Relaxed structures from a DFT study of interstitial C in a stack of monoclinic HfO2(001) between Ti3AlC(001) electrodes

They can include metastable forms and reference structures, such as a clean host or a free molecule. Learned potentials proposed many of the starting structures, and made any amorphous part.

A periodic cell (Al24C17Hf60O120Ti56, net moment 0.3 μB), relaxed in r2SCAN:
277
Lattice="11.465 0 0 0.1213 11.555 0 -0.1703 -0.0264 27.0617" pbc="T T T"
Al 5.251 0.05 0.014
Ti 5.614 3.133 0.001
Ti 2.577 6.096 0.038
Al 8.359 8.855 0.015
Al 10.987 0.051 0.057
Al 8.275 3.102 0.232
Al 5.422 5.809 0.211
Al 2.521 8.833 0.176
Ti 1.08 1.623 1.819
Ti 6.843 10.254 1.842
Ti 3.91 1.574 1.863
Ti 1.071 4.468 1.884
Ti 9.724 7.321 1.932
C 2.442 0.139 1.966
C 8.188 0.125 2.045
Ti 6.757 1.561 2.037
C 11.093 3.014 2.046
Ti 3.889 4.408 2.017
Ti 6.904 7.404 1.974
C 5.414 8.786 1.998
C 11.149 8.79 2.036
Ti 4.004 10.243 2.021
Ti 9.681 10.196 1.966
Ti 9.675 1.536 2.061
C 5.358 3.018 2.091
Ti 9.703 4.484 2.133
C 2.522 5.902 2.1
C 8.264 5.907 2.061
Ti 1.078 7.326 2.065
Ti 4.004 7.311 2.131
Ti 1.085 10.278 2.074
Ti 6.795 4.491 2.231
Ti 8.122 0.026 4.131
Al 5.312 0.124 4.118
Al 11.038 0.134 4.095
Ti 2.491 0.247 4.072
Al 2.484 3.009 4.124
Ti 11.212 3.045 4.142
Al 2.548 8.792 4.118
Al 8.287 8.808 4.129
Ti 11.045 8.753 4.142
Ti 5.522 8.871 4.109
Ti 5.249 2.937 4.176
Al 8.233 2.998 4.152
Ti 2.452 5.792 4.172
Al 5.383 5.915 4.168
Al 11.128 5.899 4.164
Ti 8.318 6.016 4.183
Ti 9.659 1.54 6.121
Ti 1.075 10.274 6.065
C 2.448 0.129 6.167
C 8.177 0.116 6.218
Ti 6.746 1.556 6.233
C 11.082 3.011 6.246
Ti 6.781 4.481 6.171
Ti 3.996 7.33 6.155
C 5.414 8.791 6.198
Ti 4.003 10.255 6.198
Ti 1.104 1.639 6.281
C 5.356 3.009 6.288
Ti 3.865 4.396 6.273
Ti 9.688 4.477 6.251
C 2.518 5.912 6.278
C 8.236 5.9 6.315
Ti 1.081 7.346 6.265
Ti 6.948 7.458 6.297
C 11.123 8.801 6.259
Ti 3.935 1.523 6.389
Ti 1.051 4.479 6.446
Ti 9.75 7.286 6.365
Ti 9.605 10.148 6.435
Ti 6.772 10.306 6.386
Al 2.551 8.886 8.039
Al 11.025 0.074 8.109
Al 8.263 3.024 8.079
Al 5.391 5.886 8.08
Ti 2.227 -0.001 8.277
Ti 8.224 0.366 8.325
Al 2.567 3.071 8.294
Al 11.075 5.861 8.267
Ti 5.366 8.599 8.281
Al 5.255 0.076 8.375
Ti 11.064 2.757 8.382
Ti 5.324 3.237 8.368
Ti 2.641 6.157 8.42
Ti 11.292 8.985 8.409
Ti 8.2 5.675 8.475
Al 8.348 8.657 8.458
C 9.623 10.31 8.653
O 3.577 3.206 9.906
O 2.449 0.718 10.021
O 10.429 5.827 9.986
O 5.666 8.189 10.162
O 7.999 0.67 10.276
O 0.244 2.354 10.331
O 11.296 8.611 10.334
O 5.226 11.456 10.289
O 7.561 4.706 10.392
O 2.567 6.703 10.441
Hf 9.059 10.599 10.833
Hf 6.477 6.371 10.873
Hf 1.843 8.517 10.9
Hf 4.042 1.541 11.012
Hf 10.97 4.092 10.986
Hf 7.786 2.655 11.125
Hf 3.213 4.929 11.213
Hf 0.843 0.627 11.259
Hf 10.154 7.308 11.37
Hf 5.498 9.755 11.372
O 5.821 2.47 11.493
O 10.377 0.072 11.7
O 1.257 4.654 11.724
O 8.153 7.076 11.746
O 3.525 9.391 11.68
O 9.629 3.083 12.146
O 5.107 5.363 12.061
O 7.44 10.037 12.142
O 2.747 0.75 12.439
O 0.585 7.577 12.42
O 3.551 3.158 12.545
O 1.264 10.156 12.47
O 10.434 5.55 12.608
O 8.061 1.105 12.737
O 5.879 7.863 12.664
O 9.729 8.773 12.842
O 0.48 1.66 13.033
O 7.386 3.883 13.011
O 2.896 6.05 13.127
O 5.149 10.82 13.144
Hf 5.436 3.536 13.428
Hf 9.945 1.218 13.5
Hf 7.741 8.181 13.499
Hf 3.114 10.442 13.513
Hf 0.896 5.813 13.567
Hf 9.074 4.533 13.879
Hf 4.565 6.845 13.913
Hf 0.024 9.164 13.886
Hf 6.943 11.525 13.895
Hf 2.247 2.209 13.973
O 5.807 1.728 14.251
O 1.315 3.988 14.338
O 8.276 6.398 14.327
O 3.603 8.616 14.294
O 10.591 10.987 14.322
O 10.001 2.866 14.837
O 5.475 5.148 14.818
O 7.81 9.806 14.845
O 0.933 7.459 14.948
O 3.123 0.496 14.964
O 8.5 0.771 15.213
O 3.903 3.102 15.171
O 10.847 5.406 15.193
O 6.288 7.73 15.209
O 1.673 10.02 15.157
O 10.349 8.789 15.642
O 8.065 4.239 15.707
O 1.154 1.884 15.767
O 3.587 6.561 15.806
O 5.93 11.21 15.782
Hf 4.801 1.411 16.125
Hf 0.246 3.72 16.135
Hf 7.169 6.054 16.137
Hf 2.594 8.33 16.148
Hf 9.503 10.642 16.118
Hf 8.55 2.428 16.522
Hf 3.99 4.714 16.542
Hf 6.331 9.374 16.542
Hf 1.654 0.085 16.577
Hf 10.9 7.036 16.551
O 6.541 2.153 16.895
O 1.981 4.457 16.909
O 4.325 9.104 16.902
O 8.897 6.684 16.989
O 11.234 11.289 16.954
O 3.552 0.384 17.547
O 10.429 2.692 17.47
O 5.883 5.02 17.504
O 1.325 7.31 17.54
O 8.227 9.63 17.508
O 8.841 0.546 17.785
O 4.268 2.842 17.772
O 11.187 5.167 17.811
O 6.629 7.481 17.812
O 2.068 9.771 17.828
O 8.176 3.495 18.345
O 1.278 1.101 18.399
O 3.632 5.683 18.438
O 10.524 8.125 18.35
O 5.964 10.341 18.413
Hf 10.728 0.819 18.742
Hf 6.171 3.149 18.726
Hf 1.621 5.44 18.768
Hf 8.517 7.775 18.781
Hf 3.965 10.069 18.78
Hf 3.021 1.807 19.177
Hf 9.892 4.175 19.16
Hf 5.362 6.463 19.187
Hf 0.785 8.75 19.2
Hf 7.702 11.079 19.171
O 6.651 1.339 19.532
O 2.017 3.573 19.509
O 4.363 8.229 19.541
O 11.377 10.584 19.624
O 9.077 6.031 19.689
O 10.776 2.493 20.04
O 3.912 0.132 20.147
O 1.681 7.075 20.138
O 6.288 4.772 20.161
O 8.592 9.404 20.155
O 4.702 2.735 20.346
O 9.269 0.399 20.372
O 7.033 7.349 20.419
O 0.153 5.02 20.454
O 2.474 9.638 20.538
O 8.797 3.845 20.952
O 11.151 8.407 21.009
O 6.654 10.8 21.005
O 1.971 1.473 21.072
O 4.373 6.171 21.059
Hf 5.544 1.007 21.333
Hf 1.015 3.298 21.34
Hf 7.931 5.654 21.441
Hf 3.412 7.94 21.434
Hf 10.303 10.282 21.403
Hf 9.246 2.041 21.718
Hf 4.864 4.322 21.792
Hf 0.24 6.635 21.822
Hf 7.113 8.994 21.828
Hf 2.475 11.221 21.919
O 2.812 3.943 22.119
O 7.289 1.632 22.229
O 5.099 8.734 22.21
O 0.52 10.891 22.386
O 11.138 2.282 22.515
O 9.737 5.956 22.515
O 2.11 6.862 22.672
O 4.246 0.034 22.78
O 6.686 4.638 22.835
O 9.071 9.225 22.766
O 9.567 0.228 22.947
O 5.041 2.452 22.891
O 7.432 7.196 22.972
O 0.55 4.726 23.133
O 2.85 9.342 23.293
O 8.861 3.142 23.577
O 11.326 7.763 23.613
O 4.437 5.315 23.666
O 6.785 10.081 23.673
O 1.942 0.718 23.865
Hf 2.49 4.88 23.927
Hf -0.064 0.846 23.973
Hf 6.975 2.542 24.084
Hf 9.315 7.38 24.058
Hf 4.804 9.795 24.108
Hf 3.775 1.591 24.316
Hf 10.315 4.293 24.275
Hf 6.133 6.186 24.427
Hf 8.647 10.676 24.378
Hf 1.614 8.151 24.495
O 5.327 7.988 24.874
O 7.617 0.817 24.967
O 2.65 3.207 25.023
O 8.163 5.98 25.021
O 11.135 2.597 25.06
O 2.238 6.4 25.175
O 5.349 2.385 25.308
O 10.569 11.237 25.319
O 9.03 8.861 25.418
O 4.294 11.462 25.411
Al 2.397 3.048 26.947
Al 10.871 5.83 26.944
Ti 5.15 8.509 26.911
Ti 2.511 11.454 26.937
Ti 7.895 0.385 26.998
Ti 10.857 3.035 26.961
Ti 7.971 5.691 26.978
Ti 11.02 8.739 26.987

A periodic cell (Al24C17Hf60O120Ti56, net moment 0.5 μB), relaxed in r2SCAN:
277
Lattice="11.465 0 0 0.1213 11.555 0 -0.1703 -0.0264 27.0617" pbc="T T T"
Al 5.3 0.037 0.01
Ti 5.654 3.125 0
Ti 2.636 6.079 0.037
Al 8.411 8.844 0.02
Al 11.04 0.04 0.053
Al 8.321 3.097 0.226
Al 5.48 5.797 0.216
Al 2.585 8.817 0.173
Ti 1.113 1.588 1.832
Ti 6.914 10.225 1.837
Ti 3.944 1.585 1.859
Ti 1.153 4.432 1.878
Ti 9.761 7.327 1.931
C 2.502 0.129 1.973
C 8.246 0.117 2.029
Ti 6.788 1.527 2.019
C 11.148 3.006 2.044
Ti 3.965 4.413 2.035
Ti 6.943 7.373 1.991
C 5.471 8.773 2.004
C 11.209 8.782 2.019
Ti 4.082 10.249 2.018
Ti 9.757 10.204 1.978
Ti 9.71 1.55 2.053
C 5.415 3.004 2.093
Ti 9.776 4.492 2.135
C 2.579 5.888 2.104
C 8.32 5.894 2.071
Ti 1.115 7.29 2.051
Ti 4.045 7.314 2.129
Ti 1.175 10.24 2.075
Ti 6.87 4.457 2.231
Ti 8.168 0.029 4.108
Al 5.389 0.103 4.122
Al 11.123 0.141 4.085
Ti 2.589 0.227 4.083
Al 2.553 2.996 4.137
Ti 11.277 3.053 4.139
Ti 11.126 8.709 4.116
Al 2.619 8.772 4.118
Al 8.337 8.781 4.124
Ti 5.57 8.853 4.118
Ti 5.318 2.896 4.178
Al 8.295 2.986 4.155
Ti 2.506 5.782 4.179
Al 5.445 5.896 4.175
Al 11.19 5.896 4.167
Ti 8.383 5.997 4.206
Ti 1.186 10.235 6.049
Ti 9.714 1.549 6.132
C 2.529 0.119 6.187
C 8.258 0.107 6.186
C 11.15 3.006 6.24
Ti 6.887 4.435 6.179
Ti 9.796 4.506 6.241
Ti 4.038 7.352 6.186
C 5.498 8.784 6.22
C 11.203 8.779 6.228
Ti 9.787 10.212 6.153
Ti 4.114 10.27 6.206
Ti 6.796 1.496 6.277
Ti 1.147 1.6 6.279
C 5.432 2.99 6.267
Ti 3.967 4.413 6.277
C 2.589 5.903 6.271
Ti 1.113 7.298 6.288
Ti 6.931 7.347 6.275
Ti 1.153 4.439 6.441
C 8.318 5.895 6.376
Ti 9.726 7.379 6.415
Ti 4.002 1.519 6.451
Ti 6.969 10.191 6.451
Al 8.341 2.969 8.033
Al 2.633 8.88 8.035
Al 11.054 0.058 8.083
Al 5.444 5.856 8.114
Ti 8.227 0.257 8.285
Al 2.615 3.057 8.283
Ti 5.476 3.19 8.325
Al 11.14 5.862 8.268
Ti 5.561 8.672 8.333
Ti 2.399 11.544 8.292
Ti 11.131 2.767 8.371
Ti 2.691 6.176 8.377
Al 8.471 8.853 8.44
Ti 11.394 8.985 8.354
Al 5.362 0.034 8.493
Ti 8.325 5.535 8.55
C 6.998 10.215 8.84
O 10.305 5.876 9.943
O 2.38 0.732 10.033
O 3.301 3.326 9.995
O 8.114 1.138 10.107
O 5.454 8.076 10.194
O 11.362 8.594 10.25
O 0.166 2.381 10.345
O 5.037 0.093 10.386
O 2.564 6.665 10.4
O 7.596 4.844 10.534
Hf 6.373 6.425 10.943
Hf 1.851 8.497 10.882
Hf 3.915 1.656 11.029
Hf 10.882 4.144 10.966
Hf 8.695 10.98 10.961
Hf 7.712 2.897 11.134
Hf 0.756 0.618 11.244
Hf 5.46 9.799 11.216
Hf 3.154 4.963 11.322
Hf 10.107 7.438 11.312
O 5.731 2.629 11.422
O 8.086 7.256 11.624
O 3.493 9.443 11.624
O 10.296 0.057 11.687
O 1.165 4.707 11.718
O 9.575 3.108 12.175
O 5.057 5.378 12.164
O 7.322 10.026 12.186
O 2.68 0.788 12.447
O 0.56 7.604 12.395
O 1.224 10.171 12.451
O 8.016 0.907 12.604
O 3.482 3.194 12.602
O 10.341 5.609 12.575
O 5.83 7.836 12.664
O 0.407 1.632 13.044
O 9.702 8.678 12.962
O 7.344 3.827 13.09
O 5.089 10.799 13.102
O 2.823 6.064 13.16
Hf 9.88 1.211 13.487
Hf 5.375 3.544 13.474
Hf 7.696 8.182 13.488
Hf 3.086 10.453 13.477
Hf 0.798 5.839 13.554
Hf 9.059 4.547 13.894
Hf 4.527 6.854 13.935
Hf 11.464 9.175 13.889
Hf 6.84 11.478 13.897
Hf 2.17 2.209 13.988
O 5.748 1.706 14.219
O 1.237 3.999 14.322
O 8.17 6.374 14.278
O 3.542 8.616 14.272
O 10.539 10.995 14.312
O 9.965 2.86 14.843
O 5.43 5.142 14.86
O 0.88 7.462 14.946
O 7.762 9.798 14.855
O 3.078 0.502 14.963
O 8.436 0.796 15.167
O 3.863 3.103 15.182
O 10.775 5.421 15.176
O 6.227 7.73 15.214
O 1.636 10.029 15.155
O 8.054 4.26 15.733
O 10.348 8.831 15.689
O 1.119 1.9 15.786
O 3.551 6.573 15.825
O 5.869 11.2 15.781
Hf 4.752 1.411 16.125
Hf 0.199 3.732 16.133
Hf 7.122 6.054 16.138
Hf 2.554 8.34 16.143
Hf 9.457 10.66 16.105
Hf 8.512 2.43 16.516
Hf 1.618 0.084 16.576
Hf 3.951 4.72 16.556
Hf 10.861 7.057 16.555
Hf 6.293 9.364 16.552
O 6.497 2.165 16.875
O 1.939 4.469 16.901
O 4.284 9.108 16.902
O 11.193 11.316 16.938
O 8.853 6.722 16.958
O 3.52 0.386 17.549
O 10.394 2.698 17.471
O 5.852 5.024 17.518
O 1.294 7.318 17.54
O 8.195 9.637 17.51
O 8.798 0.553 17.763
O 4.231 2.844 17.775
O 11.146 5.174 17.8
O 6.591 7.485 17.814
O 2.031 9.78 17.827
O 1.247 1.093 18.408
O 8.141 3.479 18.351
O 10.494 8.109 18.367
O 5.929 10.338 18.416
O 3.598 5.677 18.451
Hf 10.695 0.823 18.733
Hf 6.137 3.148 18.725
Hf 1.584 5.443 18.765
Hf 8.484 7.779 18.779
Hf 3.931 10.068 18.783
Hf 2.989 1.806 19.181
Hf 9.86 4.17 19.154
Hf 5.333 6.46 19.194
Hf 0.759 8.749 19.202
Hf 7.673 11.078 19.167
O 6.613 1.332 19.52
O 1.983 3.573 19.501
O 4.334 8.228 19.542
O 11.343 10.582 19.611
O 9.035 6.023 19.667
O 10.751 2.492 20.037
O 1.658 7.074 20.139
O 3.885 0.129 20.151
O 6.264 4.768 20.165
O 8.567 9.403 20.152
O 4.676 2.733 20.348
O 9.24 0.401 20.36
O 0.125 5.022 20.447
O 7.008 7.348 20.42
O 2.449 9.638 20.538
O 8.781 3.846 20.952
O 11.135 8.411 21.013
O 6.633 10.798 21.004
O 1.956 1.479 21.078
O 4.357 6.173 21.067
Hf 5.523 1.004 21.332
Hf 0.993 3.302 21.338
Hf 7.913 5.653 21.438
Hf 3.393 7.941 21.438
Hf 10.286 10.286 21.397
Hf 9.235 2.041 21.713
Hf 4.847 4.32 21.796
Hf 0.227 6.636 21.82
Hf 7.094 8.993 21.827
Hf 2.463 11.224 21.921
O 2.792 3.952 22.112
O 7.274 1.631 22.219
O 5.083 8.732 22.212
O 0.507 10.897 22.379
O 11.128 2.272 22.506
O 9.724 5.966 22.499
O 2.097 6.854 22.674
O 4.236 0.029 22.785
O 6.678 4.632 22.835
O 9.057 9.223 22.757
O 9.555 0.225 22.937
O 5.026 2.45 22.891
O 7.42 7.193 22.975
O 0.526 4.725 23.138
O 2.839 9.335 23.295
O 8.856 3.137 23.571
O 11.32 7.763 23.61
O 4.431 5.307 23.672
O 6.773 10.08 23.671
O 1.936 0.715 23.87
Hf 2.475 4.876 23.925
Hf -0.071 0.85 23.97
Hf 9.31 7.386 24.045
Hf 6.971 2.536 24.075
Hf 4.796 9.779 24.116
Hf 3.774 1.583 24.325
Hf 10.288 4.307 24.293
Hf 6.141 6.165 24.43
Hf 8.637 10.673 24.368
Hf 1.611 8.14 24.5
O 5.347 7.975 24.876
O 7.62 0.816 24.963
O 2.659 3.207 25.023
O 8.201 5.944 24.998
O 11.132 2.609 25.05
O 2.26 6.397 25.178
O 5.357 2.378 25.308
O 10.551 11.257 25.321
O 9.036 8.862 25.406
O 4.308 11.455 25.418
Ti 5.207 8.496 26.914
Ti 2.555 11.44 26.935
Ti 7.95 0.373 26.987
Al 2.439 3.038 26.95
Ti 10.901 3.028 26.961
Ti 8.031 5.683 26.974
Al 10.926 5.824 26.958
Ti 11.073 8.728 26.983

A periodic cell (Al24C17Hf60O120Ti56, net moment 0.7 μB), relaxed in r2SCAN:
277
Lattice="11.465 0 0 0.1213 11.555 0 -0.1703 -0.0264 27.0617" pbc="T T T"
Al 5.253 0.04 0.013
Ti 5.608 3.124 0.001
Ti 2.577 6.077 0.036
Al 8.365 8.842 0.016
Al 10.989 0.035 0.052
Al 8.273 3.098 0.222
Al 5.422 5.798 0.209
Al 2.528 8.817 0.171
Ti 1.06 1.588 1.827
Ti 6.856 10.226 1.832
Ti 3.891 1.581 1.859
Ti 1.094 4.431 1.88
Ti 9.709 7.318 1.933
C 2.446 0.126 1.966
C 8.189 0.111 2.024
Ti 6.736 1.53 2.016
Ti 9.653 1.543 2.045
C 11.091 3 2.039
Ti 3.908 4.412 2.029
Ti 6.89 7.374 1.985
C 5.415 8.772 1.99
C 11.153 8.776 2.015
Ti 4.024 10.247 2.01
Ti 9.699 10.197 1.977
C 5.358 3.004 2.094
Ti 9.717 4.485 2.131
C 2.523 5.888 2.099
C 8.264 5.892 2.084
Ti 1.06 7.289 2.051
Ti 3.992 7.312 2.121
Ti 1.113 10.241 2.064
Ti 6.809 4.46 2.228
Ti 8.1 0.027 4.1
Al 5.316 0.114 4.12
Al 11.054 0.125 4.08
Ti 2.512 0.229 4.074
Al 2.483 3.001 4.127
Ti 11.196 3.035 4.131
Ti 11.065 8.701 4.115
Al 2.561 8.779 4.105
Al 8.278 8.772 4.126
Ti 5.513 8.86 4.1
Ti 5.257 2.916 4.181
Al 8.226 2.976 4.157
Ti 2.462 5.789 4.17
Al 5.391 5.903 4.175
Al 11.129 5.882 4.167
Ti 8.315 5.985 4.218
Ti 1.119 10.226 6.045
Ti 9.65 1.531 6.135
C 2.458 0.114 6.175
C 8.188 0.105 6.18
C 11.086 2.994 6.227
Ti 6.815 4.436 6.196
Ti 9.686 4.463 6.219
Ti 1.068 7.318 6.239
Ti 3.968 7.341 6.165
C 5.419 8.778 6.18
C 11.136 8.776 6.228
Ti 9.692 10.185 6.168
Ti 4.047 10.276 6.213
Ti 6.711 1.481 6.29
Ti 1.056 1.572 6.256
C 5.366 2.984 6.289
Ti 3.929 4.436 6.251
C 2.516 5.902 6.281
Ti 6.876 7.364 6.316
Ti 3.865 1.586 6.41
Ti 1.076 4.439 6.419
C 8.248 5.895 6.399
Ti 9.709 7.325 6.43
Ti 6.866 10.211 6.361
Al 2.548 8.866 8.036
Al 11.018 0.039 8.069
Al 8.279 2.916 8.064
Al 5.339 5.871 8.152
Ti 2.247 -0.006 8.283
Al 5.286 0.076 8.341
Ti 8.267 0.169 8.285
Ti 11.18 2.798 8.338
Al 11.088 5.857 8.292
Ti 5.368 8.625 8.264
Al 2.541 3.117 8.354
Ti 5.309 3.201 8.363
Ti 2.457 6.074 8.413
Al 8.39 8.941 8.399
Ti 11.299 8.969 8.357
Ti 8.264 5.489 8.561
C 1.048 4.466 8.748
O 3.651 3.221 9.914
O 2.448 0.774 10.013
O 10.215 5.821 9.953
O 8.056 0.956 10.141
O 5.728 8.273 10.133
O 11.282 8.545 10.275
O 5.269 11.468 10.296
O 0.111 2.253 10.363
O 7.567 4.83 10.529
O 2.571 6.721 10.471
Hf 11.069 4.124 10.883
Hf 6.404 6.437 10.886
Hf 1.819 8.524 10.89
Hf 4.062 1.549 11.021
Hf 7.799 2.859 11.111
Hf 8.823 10.948 11.092
Hf 3.197 4.938 11.203
Hf 0.845 0.604 11.259
Hf 10.147 7.324 11.376
Hf 5.439 9.768 11.389
O 5.847 2.489 11.503
O 8.126 7.264 11.618
O 3.497 9.399 11.685
O 10.398 0.046 11.756
O 1.273 4.627 11.795
O 9.65 3.124 12.127
O 5.092 5.363 12.079
O 7.361 10.043 12.242
O 2.756 0.747 12.437
O 0.584 7.598 12.427
O 3.555 3.153 12.546
O 1.25 10.16 12.484
O 8.115 0.911 12.646
O 10.452 5.572 12.569
O 5.85 7.846 12.644
O 9.722 8.724 12.922
O 0.495 1.633 13.061
O 7.405 3.84 13.058
O 2.89 6.049 13.138
O 5.114 10.824 13.178
Hf 5.432 3.534 13.434
Hf 9.975 1.225 13.516
Hf 7.73 8.183 13.496
Hf 3.089 10.45 13.534
Hf 0.892 5.82 13.573
Hf 9.119 4.532 13.861
Hf 4.551 6.84 13.922
Hf 0.019 9.163 13.904
Hf 6.911 11.503 13.941
Hf 2.25 2.215 13.978
O 5.819 1.723 14.253
O 8.245 6.376 14.258
O 3.592 8.615 14.297
O 10.589 10.998 14.345
O 1.319 3.994 14.357
O 10.023 2.869 14.839
O 5.476 5.146 14.825
O 7.809 9.798 14.874
O 3.119 0.504 14.975
O 0.93 7.463 14.96
O 8.487 0.797 15.194
O 3.914 3.103 15.171
O 10.836 5.413 15.179
O 6.288 7.729 15.199
O 1.672 10.027 15.172
O 8.095 4.251 15.704
O 10.369 8.813 15.683
O 1.164 1.895 15.785
O 3.588 6.563 15.817
O 5.928 11.209 15.811
Hf 4.798 1.416 16.138
Hf 0.25 3.726 16.142
Hf 7.17 6.044 16.119
Hf 9.497 10.657 16.128
Hf 2.594 8.333 16.158
Hf 8.55 2.44 16.523
Hf 3.993 4.715 16.55
Hf 1.652 0.092 16.59
Hf 10.901 7.042 16.558
Hf 6.335 9.357 16.561
O 6.54 2.166 16.89
O 1.985 4.462 16.915
O 4.326 9.104 16.907
O 8.891 6.705 16.961
O 11.232 11.305 16.958
O 10.43 2.695 17.475
O 5.891 5.023 17.5
O 1.331 7.311 17.548
O 8.232 9.633 17.523
O 3.555 0.387 17.556
O 8.835 0.549 17.778
O 4.268 2.844 17.774
O 11.187 5.171 17.806
O 6.628 7.482 17.806
O 2.068 9.774 17.834
O 8.176 3.493 18.348
O 1.279 1.096 18.415
O 3.638 5.676 18.445
O 10.527 8.107 18.365
O 5.965 10.329 18.427
Hf 10.726 0.82 18.747
Hf 6.173 3.149 18.73
Hf 1.623 5.44 18.772
Hf 8.517 7.774 18.78
Hf 3.965 10.066 18.789
Hf 3.023 1.806 19.188
Hf 9.895 4.172 19.162
Hf 5.367 6.462 19.19
Hf 0.788 8.748 19.208
Hf 7.704 11.077 19.177
O 6.647 1.335 19.527
O 2.017 3.572 19.509
O 4.361 8.224 19.541
O 11.37 10.579 19.62
O 9.07 6.024 19.676
O 10.779 2.491 20.044
O 1.685 7.072 20.143
O 3.913 0.127 20.154
O 6.29 4.768 20.16
O 8.595 9.398 20.159
O 4.704 2.731 20.347
O 9.267 0.398 20.37
O 7.034 7.346 20.415
O 0.152 5.019 20.45
O 2.476 9.635 20.538
O 8.801 3.842 20.951
O 11.158 8.406 21.015
O 6.663 10.8 21.012
O 1.978 1.474 21.079
O 4.381 6.17 21.063
Hf 5.548 1.004 21.338
Hf 1.017 3.298 21.342
Hf 7.933 5.651 21.441
Hf 3.416 7.937 21.437
Hf 10.303 10.278 21.405
Hf 9.249 2.04 21.721
Hf 4.867 4.318 21.794
Hf 0.244 6.633 21.826
Hf 7.117 8.99 21.832
Hf 2.482 11.217 21.922
O 2.815 3.944 22.115
O 7.292 1.635 22.226
O 5.104 8.733 22.208
O 0.524 10.89 22.379
O 11.141 2.281 22.518
O 9.739 5.953 22.51
O 2.116 6.857 22.674
O 4.254 0.03 22.784
O 6.691 4.634 22.834
O 9.077 9.218 22.769
O 9.569 0.223 22.944
O 5.042 2.45 22.892
O 7.436 7.189 22.968
O 0.556 4.721 23.128
O 2.854 9.339 23.289
O 8.866 3.138 23.577
O 11.331 7.754 23.616
O 4.44 5.305 23.666
O 6.791 10.07 23.677
O 1.947 0.706 23.867
Hf 2.495 4.873 23.928
Hf -0.058 0.836 23.969
Hf 6.979 2.539 24.088
Hf 9.317 7.369 24.061
Hf 4.809 9.79 24.112
Hf 3.779 1.585 24.32
Hf 10.329 4.278 24.273
Hf 6.134 6.18 24.43
Hf 8.655 10.666 24.38
Hf 1.621 8.145 24.496
O 5.329 7.979 24.87
O 7.62 0.809 24.959
O 2.65 3.199 25.02
O 8.152 5.993 25.034
O 11.143 2.582 25.06
O 2.241 6.393 25.173
O 5.353 2.38 25.307
O 10.58 11.224 25.311
O 9.051 8.853 25.423
O 4.298 11.456 25.412
Al 2.396 3.034 26.948
Al 10.871 5.813 26.947
Ti 5.154 8.497 26.906
Ti 2.51 11.441 26.933
Ti 7.894 0.374 26.987
Ti 10.86 3.019 26.959
Ti 7.969 5.689 26.988
Ti 11.017 8.724 26.974
